Relaxed structures from a DFT study of PH3 adsorbed on Si(111), with one H on each top Si atom

They can include metastable forms and reference structures, such as a clean host or a free molecule. Learned potentials proposed many of the starting structures, and made any amorphous part.

A slab (H21PSi54), relaxed in r2SCAN+rVV10 with the first 27 atoms held:
76
Lattice="11.531 0 0 -5.7655 9.9862 0 0 0 27" pbc="T T F"
H 1.922 1.11 5
H 5.766 1.11 5
H 9.609 1.11 5
H 0 4.438 5
H 3.844 4.438 5
H 7.687 4.438 5
H -1.922 7.767 5
H 1.922 7.767 5
H 5.766 7.767 5
Si 1.922 1.11 6.496
Si 5.766 1.11 6.496
Si 9.609 1.11 6.496
Si 0 4.438 6.496
Si 3.844 4.438 6.496
Si 7.687 4.438 6.496
Si -1.922 7.767 6.496
Si 1.922 7.767 6.496
Si 5.766 7.767 6.496
Si 0 0 7.28
Si 3.844 0 7.28
Si 7.687 0 7.28
Si -1.922 3.329 7.28
Si 1.922 3.329 7.28
Si 5.766 3.329 7.28
Si -3.844 6.657 7.28
Si 0 6.657 7.28
Si 3.844 6.657 7.28
Si 0 0 9.629
Si 3.844 -0.001 9.629
Si 7.688 0 9.629
Si -1.921 3.328 9.629
Si 1.922 3.328 9.629
Si 5.766 3.329 9.63
Si 0 6.659 9.627
Si 3.846 6.657 9.63
Si 7.686 6.657 9.63
Si 0.001 2.218 10.416
Si 3.845 2.218 10.415
Si 7.688 2.218 10.416
Si -1.92 5.548 10.411
Si 1.921 5.549 10.41
Si 5.766 5.546 10.424
Si -3.843 8.876 10.416
Si 0.001 8.877 10.416
Si 3.845 8.876 10.416
Si 0.001 2.219 12.768
Si 3.843 2.217 12.767
Si 7.69 2.218 12.767
Si -1.918 5.549 12.76
Si 1.919 5.549 12.759
Si 5.767 5.545 12.78
Si -3.842 8.876 12.768
Si 0.001 8.877 12.768
Si 3.845 8.876 12.768
Si 1.923 1.108 13.531
Si 5.767 1.11 13.529
Si 9.611 1.108 13.53
Si 0.002 4.438 13.527
Si 3.836 4.437 13.524
Si 7.698 4.437 13.528
Si -1.92 7.765 13.528
Si 1.923 7.765 13.529
Si 5.767 7.768 13.532
H 1.925 1.109 15.026
H 5.767 1.106 15.025
H 9.61 1.108 15.026
H 0.003 4.443 15.022
H 3.798 4.436 15.018
H 7.724 4.436 15.023
H -1.921 7.761 15.024
H 1.924 7.76 15.024
H 5.767 7.777 15.028
H 5.776 3.404 16.622
H 5.777 5.459 16.614
P 5.335 4.435 17.492
H 6.552 4.437 18.225

A slab (H21PSi54), relaxed in r2SCAN+rVV10 with the first 27 atoms held:
76
Lattice="11.531 0 0 -5.7655 9.9862 0 0 0 27" pbc="T T F"
H 1.922 1.11 5
H 5.766 1.11 5
H 9.609 1.11 5
H 0 4.438 5
H 3.844 4.438 5
H 7.687 4.438 5
H -1.922 7.767 5
H 1.922 7.767 5
H 5.766 7.767 5
Si 1.922 1.11 6.496
Si 5.766 1.11 6.496
Si 9.609 1.11 6.496
Si 0 4.438 6.496
Si 3.844 4.438 6.496
Si 7.687 4.438 6.496
Si -1.922 7.767 6.496
Si 1.922 7.767 6.496
Si 5.766 7.767 6.496
Si 0 0 7.28
Si 3.844 0 7.28
Si 7.687 0 7.28
Si -1.922 3.329 7.28
Si 1.922 3.329 7.28
Si 5.766 3.329 7.28
Si -3.844 6.657 7.28
Si 0 6.657 7.28
Si 3.844 6.657 7.28
Si 0.001 0 9.629
Si 3.844 0 9.629
Si 7.687 0 9.629
Si -1.921 3.328 9.629
Si 1.922 3.328 9.629
Si 5.766 3.33 9.63
Si 0.001 6.659 9.628
Si 3.846 6.657 9.63
Si 7.686 6.657 9.63
Si 0.001 2.219 10.416
Si 3.845 2.219 10.415
Si 7.688 2.219 10.415
Si -1.92 5.548 10.412
Si 1.923 5.548 10.413
Si 5.766 5.547 10.425
Si -3.843 8.876 10.415
Si 0.001 8.877 10.417
Si 3.845 8.876 10.415
Si 0.001 2.219 12.767
Si 3.844 2.218 12.766
Si 7.69 2.217 12.765
Si -1.917 5.549 12.761
Si 1.921 5.548 12.762
Si 5.766 5.545 12.781
Si -3.841 8.876 12.766
Si 0.001 8.877 12.769
Si 3.844 8.876 12.766
Si 1.924 1.108 13.529
Si 5.767 1.111 13.53
Si 9.611 1.108 13.529
Si 0.002 4.438 13.528
Si 3.838 4.436 13.53
Si 7.698 4.436 13.524
Si -1.92 7.766 13.53
Si 1.924 7.766 13.529
Si 5.767 7.77 13.53
H 1.925 1.108 15.025
H 5.768 1.111 15.026
H 9.61 1.107 15.025
H 0.002 4.441 15.023
H 3.814 4.43 15.025
H 7.73 4.429 15.02
H -1.923 7.761 15.025
H 1.927 7.762 15.025
H 5.767 7.787 15.025
H 5.705 5.65 16.476
H 5.785 3.628 16.831
P 6.224 4.805 17.491
H 5.043 4.896 18.275
